Relaxed structures from a DFT study of an adlayer of Cp on Si-terminated tetragonal WSi2(112)

They can include metastable forms and reference structures, such as a clean host or a free molecule. Learned potentials proposed many of the starting structures, and made any amorphous part.

A slab (C45H45Si80W32), relaxed in rev-vdW-DF2 with the first 64 atoms held:
202
Lattice="12.8777 0 0 -0.055 12.8776 0 0 0 27.5" pbc="T T F"
Si 3.079 3.092 6
Si 9.518 3.092 6
Si 6.285 6.311 6
Si 12.723 6.311 6
Si 3.051 9.531 6
Si 9.49 9.531 6
Si 6.257 12.75 6
Si 12.696 12.75 6
Si 5.51 2.3 6.67
Si 11.949 2.3 6.67
Si 2.277 5.519 6.67
Si 8.715 5.519 6.67
Si 5.482 8.739 6.67
Si 11.921 8.739 6.67
Si 2.249 11.958 6.67
Si 8.688 11.958 6.67
W 1.479 1.485 7.322
W 7.918 1.485 7.322
W 4.685 4.705 7.322
W 11.123 4.705 7.322
W 1.451 7.924 7.322
W 7.89 7.924 7.322
W 4.657 11.144 7.322
W 11.096 11.144 7.322
Si 3.887 0.671 7.973
Si 10.326 0.671 7.973
Si 0.654 3.89 7.973
Si 7.093 3.89 7.973
Si 3.86 7.109 7.973
Si 10.299 7.109 7.973
Si 0.626 10.329 7.973
Si 7.065 10.329 7.973
Si 3.085 3.098 8.643
Si 9.524 3.098 8.643
Si 6.29 6.317 8.643
Si 12.729 6.317 8.643
Si 3.057 9.537 8.643
Si 9.496 9.537 8.643
Si 6.263 12.756 8.643
Si 12.702 12.756 8.643
W 5.493 2.283 9.294
W 11.932 2.283 9.294
W 2.26 5.503 9.294
W 8.699 5.503 9.294
W 5.465 8.722 9.294
W 11.904 8.722 9.294
W 2.232 11.941 9.294
W 8.671 11.941 9.294
Si 1.462 1.469 9.946
Si 7.901 1.469 9.946
Si 4.668 4.688 9.946
Si 11.107 4.688 9.946
Si 1.435 7.907 9.946
Si 7.874 7.907 9.946
Si 4.64 11.127 9.946
Si 11.079 11.127 9.946
Si 3.893 0.676 10.616
Si 10.332 0.676 10.616
Si 0.66 3.896 10.616
Si 7.099 3.896 10.616
Si 3.866 7.115 10.616
Si 10.304 7.115 10.616
Si 0.632 10.335 10.616
Si 7.071 10.335 10.616
W 3.083 3.094 11.267
W 9.531 3.074 11.252
W 6.282 6.318 11.295
W 12.732 6.321 11.269
W 3.062 9.521 11.253
W 9.495 9.54 11.266
W 6.266 12.756 11.258
W 12.68 12.766 11.275
Si 5.522 2.298 11.882
Si 11.916 2.296 11.882
Si 2.267 5.519 11.913
Si 8.722 5.522 11.9
Si 11.915 8.75 11.89
Si 2.256 11.958 11.879
Si 8.694 11.951 11.916
Si 5.449 8.713 12.029
Si 7.934 7.923 12.641
Si 1.49 1.49 12.652
Si 4.669 4.657 12.66
Si 1.424 7.897 12.749
Si 4.666 11.111 12.748
Si 7.89 1.464 12.798
Si 11.116 4.687 12.751
Si 11.062 11.118 12.841
W 3.895 0.704 13.146
W 0.673 3.905 13.137
W 7.118 3.932 13.142
W 10.324 7.123 13.148
W 0.625 10.354 13.112
W 3.846 7.04 13.236
W 7.128 10.327 13.15
W 10.342 0.695 13.34
Si 9.492 3.082 13.79
Si 2.925 9.689 13.767
Si 6.151 12.732 13.823
Si 12.756 12.698 13.848
Si 3.073 3.027 13.871
Si 6.365 6.323 13.885
Si 12.712 6.267 13.867
Si 9.503 9.473 13.871
Si 12.261 2.186 14.388
Si 5.577 2.453 14.506
Si 12.001 8.709 14.53
Si 2.266 12.031 14.541
Si 2.453 5.29 14.583
Si 9.146 5.359 14.604
H 4.734 6.259 14.609
Si 8.367 12.034 14.594
Si 6.556 8.587 14.975
C 3.689 8.576 15.056
H 5.08 10.227 15.497
H 11.842 4.657 15.792
H 1.805 7.781 15.82
C 4.853 9.189 15.793
C 10.572 0.933 15.856
H 10.501 11.576 15.879
H 9.537 1.225 15.964
C 2.78 8.199 16.059
C 11.015 12.504 16.094
H 8.383 7.495 16.154
H 5.651 12.005 16.236
C 11.636 1.86 16.309
H 0.638 3.418 16.341
H 12.543 10.059 16.285
H 3.616 11.332 16.256
H 7.892 0.539 16.412
H 3.616 1.126 16.395
C 5.793 2.322 16.425
H 8.079 2.335 16.54
H 9.333 3.895 16.503
C 9.675 4.946 16.465
C 2.041 5.18 16.505
H 1.232 5.952 16.471
C 11.999 9.105 16.458
C 2.694 11.922 16.456
C 7.898 12.312 16.534
H 5.612 1.241 16.606
C 11.166 5.013 16.565
H 6.197 5.924 16.605
C 7.428 7.868 16.577
H 9.87 9.904 16.612
H 11.402 2.857 16.701
C 12.265 12.584 16.729
C 12.655 1.043 16.901
C 6.493 11.988 16.925
C 3.165 0.36 17.011
C 7.136 2.634 16.989
C 1.33 3.957 16.973
C 6.531 6.817 17.136
C 10.71 9.442 17.123
H -0.009 11.747 17.055
H 3.788 3.076 17.203
C 4.495 9.124 17.196
H 0.703 1.401 17.342
C 4.867 3.072 17.319
C 3.271 8.518 17.344
H 0.862 7.98 17.459
C 12.757 8.417 17.551
H 1.583 10.27 17.59
C 2.024 11.26 17.611
C 2.893 5.54 17.682
C 9.231 5.588 17.737
H 3.645 6.319 17.683
C 7.625 8.798 17.707
H 8.198 9.715 17.659
C 11.516 5.565 17.756
C 8.635 12.18 17.839
H 8.197 5.694 18.03
H 5.072 9.598 17.981
H 9.695 12.358 17.985
C 6.991 3.342 18.138
H 12.529 5.688 18.129
C 2.849 0.421 18.331
C 5.584 3.631 18.331
C 1.605 3.744 18.287
H 2.76 8.355 18.291
C 6.412 11.827 18.273
C 6.242 7.128 18.432
C 10.763 9.104 18.436
C 10.313 5.914 18.485
C 2.563 4.737 18.73
C 12.043 8.483 18.703
C 2.12 12.067 18.704
H 7.795 3.657 18.801
C 6.94 8.346 18.794
H 5.492 11.678 18.84
C 7.74 11.939 18.835
H 1.171 2.967 18.917
H 3.056 1.258 18.996
H 5.603 6.55 19.1
H 5.178 4.2 19.164
H 9.969 9.248 19.167
H 10.284 6.348 19.484
H 2.985 4.79 19.733
H 12.366 8.097 19.671
H 1.737 11.835 19.698
H 6.88 8.841 19.764
H 7.984 11.858 19.895

A slab (C45H45Si80W32), relaxed in rev-vdW-DF2 with the first 64 atoms held:
202
Lattice="12.8777 0 0 -0.055 12.8776 0 0 0 27.5" pbc="T T F"
Si 3.079 3.092 6
Si 9.518 3.092 6
Si 6.285 6.311 6
Si 12.723 6.311 6
Si 3.051 9.531 6
Si 9.49 9.531 6
Si 6.257 12.75 6
Si 12.696 12.75 6
Si 5.51 2.3 6.67
Si 11.949 2.3 6.67
Si 2.277 5.519 6.67
Si 8.715 5.519 6.67
Si 5.482 8.739 6.67
Si 11.921 8.739 6.67
Si 2.249 11.958 6.67
Si 8.688 11.958 6.67
W 1.479 1.485 7.322
W 7.918 1.485 7.322
W 4.685 4.705 7.322
W 11.123 4.705 7.322
W 1.451 7.924 7.322
W 7.89 7.924 7.322
W 4.657 11.144 7.322
W 11.096 11.144 7.322
Si 3.887 0.671 7.973
Si 10.326 0.671 7.973
Si 0.654 3.89 7.973
Si 7.093 3.89 7.973
Si 3.86 7.109 7.973
Si 10.299 7.109 7.973
Si 0.626 10.329 7.973
Si 7.065 10.329 7.973
Si 3.085 3.098 8.643
Si 9.524 3.098 8.643
Si 6.29 6.317 8.643
Si 12.729 6.317 8.643
Si 3.057 9.537 8.643
Si 9.496 9.537 8.643
Si 6.263 12.756 8.643
Si 12.702 12.756 8.643
W 5.493 2.283 9.294
W 11.932 2.283 9.294
W 2.26 5.503 9.294
W 8.699 5.503 9.294
W 5.465 8.722 9.294
W 11.904 8.722 9.294
W 2.232 11.941 9.294
W 8.671 11.941 9.294
Si 1.462 1.469 9.946
Si 7.901 1.469 9.946
Si 4.668 4.688 9.946
Si 11.107 4.688 9.946
Si 1.435 7.907 9.946
Si 7.874 7.907 9.946
Si 4.64 11.127 9.946
Si 11.079 11.127 9.946
Si 3.893 0.676 10.616
Si 10.332 0.676 10.616
Si 0.66 3.896 10.616
Si 7.099 3.896 10.616
Si 3.866 7.115 10.616
Si 10.304 7.115 10.616
Si 0.632 10.335 10.616
Si 7.071 10.335 10.616
W 9.529 3.09 11.247
W 12.689 12.749 11.227
W 3.056 3.099 11.276
W 6.294 6.317 11.268
W 12.736 6.301 11.27
W 3.047 9.544 11.27
W 9.512 9.533 11.253
W 6.269 12.762 11.259
Si 5.525 2.293 11.892
Si 11.895 2.314 11.878
Si 2.28 5.509 11.897
Si 8.738 5.514 11.897
Si 5.48 8.74 11.884
Si 11.92 8.744 11.915
Si 8.68 11.945 11.905
Si 2.213 11.951 11.928
Si 11.113 11.164 12.622
Si 1.528 1.417 12.672
Si 7.892 1.461 12.761
Si 4.671 4.701 12.774
Si 11.091 4.658 12.811
Si 1.441 7.945 12.753
Si 7.874 7.903 12.791
Si 4.632 11.116 12.805
W 3.92 0.688 13.141
W 7.117 3.921 13.128
W 3.879 7.144 13.141
W 7.075 10.323 13.116
W 10.334 0.668 13.169
W 0.716 3.935 13.24
W 10.328 7.124 13.166
W 0.632 10.373 13.217
Si 12.709 6.311 13.81
Si 9.489 9.495 13.825
Si 9.452 3.005 13.854
Si 3.11 3.055 13.852
Si 6.259 6.283 13.885
Si 3.036 9.526 13.886
Si 6.234 12.698 13.862
Si 12.483 1.748 14.143
Si 5.498 2.49 14.519
Si 8.713 5.587 14.528
Si 2.328 5.743 14.537
Si 5.516 8.72 14.523
Si 8.786 11.88 14.538
Si 12.159 8.629 14.623
Si 2.32 12.058 14.575
Si 12.236 12.223 14.563
H 0.635 4.006 15.206
C 0.029 3.067 15.559
H 10.977 4.183 15.836
H 7.663 10.41 15.764
H 4.812 11.439 16.115
H 2.766 4.242 16.237
H 1.937 8.309 16.23
H 5.112 1.084 16.329
C 11.734 3.565 16.3
H 9.028 4.07 16.322
H 12.524 6.994 16.326
C 8.334 11.141 16.285
H 10.23 1.157 16.355
H 7.801 1.511 16.401
H 1.826 1.927 16.389
C 5.585 2.092 16.408
C 8.706 5.13 16.423
C 2.544 5.321 16.418
C 5.608 8.949 16.433
H 5.958 10.01 16.414
C 11.856 12.479 16.432
H 12.724 0.378 16.503
C 12.56 8.092 16.501
C 2.612 11.857 16.525
C 0.859 2.388 16.587
H 10.062 9.695 16.605
H 2.189 10.834 16.626
H 6.498 4.629 16.677
H 4.717 5.987 16.731
C 4.081 11.871 16.792
C 10.735 0.386 16.93
H 7.682 8.071 16.872
C 1.079 8.433 16.891
C 6.961 1.925 16.96
C 7.39 5.074 17.109
H 3.486 9.426 17.119
C 9.263 10.278 17.052
H 6.679 12.452 17.086
H 0.416 5.057 17.237
C 3.727 5.843 17.163
H 10.655 5.995 17.246
C 6.692 8.318 17.248
C 7.472 11.755 17.315
C 1.445 5.342 17.428
C 9.599 5.801 17.408
C 4.463 9.046 17.382
C 4.838 2.762 17.509
H 3.775 2.987 17.488
H 0.078 10.815 17.516
C 11.828 3.16 17.601
C 12.175 11.566 17.554
C 2.074 12.66 17.67
C 0.185 2.433 17.776
C 11.779 8.319 17.755
H 10.714 8.138 17.85
H 1.029 12.81 17.883
C 4.332 12.522 17.96
C 10.544 0.08 18.24
C 1.105 8.765 18.21
C 6.971 2.354 18.25
H 11.101 3.368 18.384
C 7.531 5.561 18.366
C 8.911 10.32 18.363
H 5.299 12.678 18.43
C 3.141 0.127 18.504
C 3.373 6.01 18.463
C 8.894 6.028 18.549
C 6.271 8.269 18.541
C 7.801 11.236 18.53
C 5.655 2.86 18.594
C 1.964 5.708 18.627
C 4.904 8.725 18.625
C 11.409 11.906 18.624
H 0.52 1.992 18.714
C 12.637 8.669 18.748
H 1.991 9.017 18.791
H 9.8 0.531 18.895
H 7.833 2.346 18.919
H 6.747 5.594 19.119
H 9.382 9.756 19.168
H 4.038 6.328 19.263
H 3.036 0.667 19.445
H 6.874 7.958 19.393
H 9.287 6.48 19.462
H 4.323 8.793 19.546
H 7.298 11.448 19.475
H 5.369 3.255 19.569
H 1.407 5.786 19.561
H 11.447 11.436 19.607
H 12.367 8.863 19.787

A slab (C45H45Si80W32), relaxed in rev-vdW-DF2 with the first 64 atoms held:
202
Lattice="12.8777 0 0 -0.055 12.8776 0 0 0 27.5" pbc="T T F"
Si 3.079 3.092 6
Si 9.518 3.092 6
Si 6.285 6.311 6
Si 12.723 6.311 6
Si 3.051 9.531 6
Si 9.49 9.531 6
Si 6.257 12.75 6
Si 12.696 12.75 6
Si 5.51 2.3 6.67
Si 11.949 2.3 6.67
Si 2.277 5.519 6.67
Si 8.715 5.519 6.67
Si 5.482 8.739 6.67
Si 11.921 8.739 6.67
Si 2.249 11.958 6.67
Si 8.688 11.958 6.67
W 1.479 1.485 7.322
W 7.918 1.485 7.322
W 4.685 4.705 7.322
W 11.123 4.705 7.322
W 1.451 7.924 7.322
W 7.89 7.924 7.322
W 4.657 11.144 7.322
W 11.096 11.144 7.322
Si 3.887 0.671 7.973
Si 10.326 0.671 7.973
Si 0.654 3.89 7.973
Si 7.093 3.89 7.973
Si 3.86 7.109 7.973
Si 10.299 7.109 7.973
Si 0.626 10.329 7.973
Si 7.065 10.329 7.973
Si 3.085 3.098 8.643
Si 9.524 3.098 8.643
Si 6.29 6.317 8.643
Si 12.729 6.317 8.643
Si 3.057 9.537 8.643
Si 9.496 9.537 8.643
Si 6.263 12.756 8.643
Si 12.702 12.756 8.643
W 5.493 2.283 9.294
W 11.932 2.283 9.294
W 2.26 5.503 9.294
W 8.699 5.503 9.294
W 5.465 8.722 9.294
W 11.904 8.722 9.294
W 2.232 11.941 9.294
W 8.671 11.941 9.294
Si 1.462 1.469 9.946
Si 7.901 1.469 9.946
Si 4.668 4.688 9.946
Si 11.107 4.688 9.946
Si 1.435 7.907 9.946
Si 7.874 7.907 9.946
Si 4.64 11.127 9.946
Si 11.079 11.127 9.946
Si 3.893 0.676 10.616
Si 10.332 0.676 10.616
Si 0.66 3.896 10.616
Si 7.099 3.896 10.616
Si 3.866 7.115 10.616
Si 10.304 7.115 10.616
Si 0.632 10.335 10.616
Si 7.071 10.335 10.616
W 9.525 3.092 11.243
W 3.061 9.526 11.25
W 12.684 12.744 11.236
W 6.262 12.757 11.247
W 3.086 3.097 11.263
W 6.284 6.32 11.289
W 12.734 6.324 11.269
W 9.498 9.536 11.269
Si 5.521 2.302 11.875
Si 11.939 2.27 11.864
Si 2.264 5.514 11.909
Si 8.722 5.52 11.902
Si 11.916 8.75 11.898
Si 2.23 11.984 11.877
Si 8.692 11.955 11.922
Si 5.461 8.721 12.03
Si 4.673 4.655 12.659
Si 1.424 7.907 12.746
Si 7.937 7.926 12.65
Si 1.41 1.401 12.824
Si 7.899 1.468 12.764
Si 11.1 4.671 12.76
Si 4.679 11.129 12.757
Si 11.096 11.162 12.762
W 3.916 0.704 13.139
W 0.662 3.895 13.143
W 7.121 3.931 13.143
W 0.628 10.373 13.121
W 10.342 0.698 13.202
W 3.846 7.047 13.223
W 10.325 7.126 13.151
W 7.141 10.338 13.161
Si 9.494 3.035 13.821
Si 2.935 9.697 13.754
Si 6.229 12.724 13.808
Si 3.067 3.017 13.853
Si 6.364 6.315 13.876
Si 12.71 6.267 13.861
Si 9.516 9.497 13.863
Si 12.606 12.597 14.176
Si 12.161 2.181 14.351
Si 5.637 2.364 14.49
Si 11.973 8.757 14.533
Si 2.275 12.035 14.492
Si 2.476 5.286 14.559
Si 9.151 5.335 14.596
H 4.734 6.274 14.599
Si 8.566 12.007 14.665
C 3.683 8.576 15.045
Si 6.565 8.562 14.984
H 5.087 10.189 15.545
H 11.825 4.622 15.757
H 1.758 7.853 15.772
C 4.857 9.14 15.801
C 2.751 8.213 16.032
H 5.677 12.032 16.044
H 8.382 7.432 16.147
C 12.452 12.804 16.175
H 8.172 2.143 16.334
H 12.428 10.146 16.314
H 3.605 11.316 16.25
C 12.856 1.335 16.432
H 1.001 1.704 16.393
C 5.888 2.207 16.394
H 0.553 3.672 16.411
C 2.678 11.901 16.426
H 8.053 0.374 16.533
H 3.604 1.108 16.498
H 9.368 3.822 16.463
C 9.676 4.884 16.453
C 11.159 4.998 16.529
C 2.133 5.258 16.487
H 1.395 6.094 16.483
C 11.941 9.156 16.458
H 5.673 1.13 16.563
H 6.219 5.822 16.554
C 7.421 7.786 16.571
H 9.783 9.856 16.589
H 10.555 11.738 16.632
H 0.293 12.076 16.588
C 7.9 12.141 16.591
C 11.1 12.671 16.678
C 6.437 11.943 16.821
C 7.277 2.444 16.878
C 3.081 0.329 17.039
C 1.355 4.103 16.991
C 11.789 1.926 17.129
C 6.532 6.714 17.101
C 10.628 9.412 17.11
C 10.74 0.985 17.247
C 4.49 9.042 17.202
H 3.965 2.997 17.324
C 3.245 8.477 17.328
C 5.048 2.948 17.372
H 1.486 10.219 17.421
H 11.751 2.949 17.499
H 3.899 6.256 17.549
H 0.843 8.094 17.453
C 12.717 8.48 17.544
C 1.898 11.217 17.495
C 3.097 5.529 17.595
H 9.78 1.192 17.713
C 9.226 5.508 17.729
C 11.511 5.581 17.706
C 7.601 8.689 17.723
H 8.152 9.618 17.694
H 8.193 5.574 18.04
H 5.079 9.468 18.004
C 8.458 11.888 17.97
C 7.227 3.104 18.065
H 12.524 5.743 18.06
C 6.179 11.77 18.145
C 2.607 0.376 18.314
C 1.718 3.824 18.269
H 2.727 8.3 18.269
H 9.501 11.91 18.255
C 5.845 3.429 18.363
C 6.238 6.989 18.405
C 10.681 9.045 18.416
C 10.307 5.887 18.454
C 2.791 4.725 18.648
H 5.188 11.701 18.595
C 1.856 12.016 18.599
H 8.079 3.372 18.687
C 11.986 8.481 18.687
C 6.919 8.205 18.797
H 1.265 3.07 18.913
C 7.436 11.739 18.855
H 2.725 1.21 19.005
H 5.611 6.384 19.059
H 9.875 9.133 19.142
H 5.513 3.965 19.25
H 10.277 6.33 19.449
H 1.358 11.772 19.539
H 3.299 4.715 19.613
H 12.313 8.085 19.649
H 6.847 8.68 19.777
H 7.55 11.604 19.931

A slab (Si80W32), relaxed in rev-vdW-DF2 with the first 64 atoms held:
112
Lattice="12.8777 0 0 -0.055 12.8776 0 0 0 27.5" pbc="T T F"
Si 3.079 3.092 6
Si 9.518 3.092 6
Si 6.285 6.311 6
Si 12.723 6.311 6
Si 3.051 9.531 6
Si 9.49 9.531 6
Si 6.257 12.75 6
Si 12.696 12.75 6
Si 5.51 2.3 6.67
Si 11.949 2.3 6.67
Si 2.277 5.519 6.67
Si 8.715 5.519 6.67
Si 5.482 8.739 6.67
Si 11.921 8.739 6.67
Si 2.249 11.958 6.67
Si 8.688 11.958 6.67
W 1.479 1.485 7.322
W 7.918 1.485 7.322
W 4.685 4.705 7.322
W 11.123 4.705 7.322
W 1.451 7.924 7.322
W 7.89 7.924 7.322
W 4.657 11.144 7.322
W 11.096 11.144 7.322
Si 3.887 0.671 7.973
Si 10.326 0.671 7.973
Si 0.654 3.89 7.973
Si 7.093 3.89 7.973
Si 3.86 7.109 7.973
Si 10.299 7.109 7.973
Si 0.626 10.329 7.973
Si 7.065 10.329 7.973
Si 3.085 3.098 8.643
Si 9.524 3.098 8.643
Si 6.29 6.317 8.643
Si 12.729 6.317 8.643
Si 3.057 9.537 8.643
Si 9.496 9.537 8.643
Si 6.263 12.756 8.643
Si 12.702 12.756 8.643
W 5.493 2.283 9.294
W 11.932 2.283 9.294
W 2.26 5.503 9.294
W 8.699 5.503 9.294
W 5.465 8.722 9.294
W 11.904 8.722 9.294
W 2.232 11.941 9.294
W 8.671 11.941 9.294
Si 1.462 1.469 9.946
Si 7.901 1.469 9.946
Si 4.668 4.688 9.946
Si 11.107 4.688 9.946
Si 1.435 7.907 9.946
Si 7.874 7.907 9.946
Si 4.64 11.127 9.946
Si 11.079 11.127 9.946
Si 3.893 0.676 10.616
Si 10.332 0.676 10.616
Si 0.66 3.896 10.616
Si 7.099 3.896 10.616
Si 3.866 7.115 10.616
Si 10.304 7.115 10.616
Si 0.632 10.335 10.616
Si 7.071 10.335 10.616
W 3.078 3.089 11.266
W 9.516 3.09 11.266
W 6.282 6.31 11.266
W 12.722 6.309 11.266
W 3.049 9.529 11.266
W 9.489 9.528 11.266
W 6.256 12.748 11.266
W 12.694 12.748 11.265
Si 5.504 2.299 11.88
Si 11.943 2.3 11.879
Si 2.272 5.518 11.879
Si 8.71 5.519 11.88
Si 5.476 8.739 11.88
Si 11.916 8.738 11.879
Si 2.243 11.959 11.879
Si 8.683 11.957 11.879
Si 1.465 1.454 12.763
Si 7.902 1.456 12.762
Si 4.669 4.675 12.761
Si 11.109 4.673 12.761
Si 1.435 7.895 12.762
Si 7.876 7.893 12.762
Si 4.643 11.112 12.761
Si 11.08 11.114 12.762
W 3.918 0.705 13.181
W 10.356 0.707 13.181
W 0.685 3.925 13.181
W 7.122 3.926 13.181
W 3.889 7.146 13.181
W 10.33 7.144 13.18
W 0.656 10.366 13.181
W 7.096 10.364 13.181
Si 3.089 3.055 13.881
Si 9.526 3.055 13.881
Si 6.293 6.274 13.882
Si 12.733 6.274 13.882
Si 3.059 9.493 13.881
Si 9.5 9.493 13.882
Si 6.267 12.713 13.882
Si 12.704 12.713 13.882
Si 5.707 2.221 14.384
Si 12.148 2.217 14.384
Si 2.474 5.44 14.384
Si 8.917 5.438 14.385
Si 5.683 8.657 14.385
Si 12.118 8.659 14.384
Si 2.45 11.874 14.384
Si 8.884 11.879 14.384
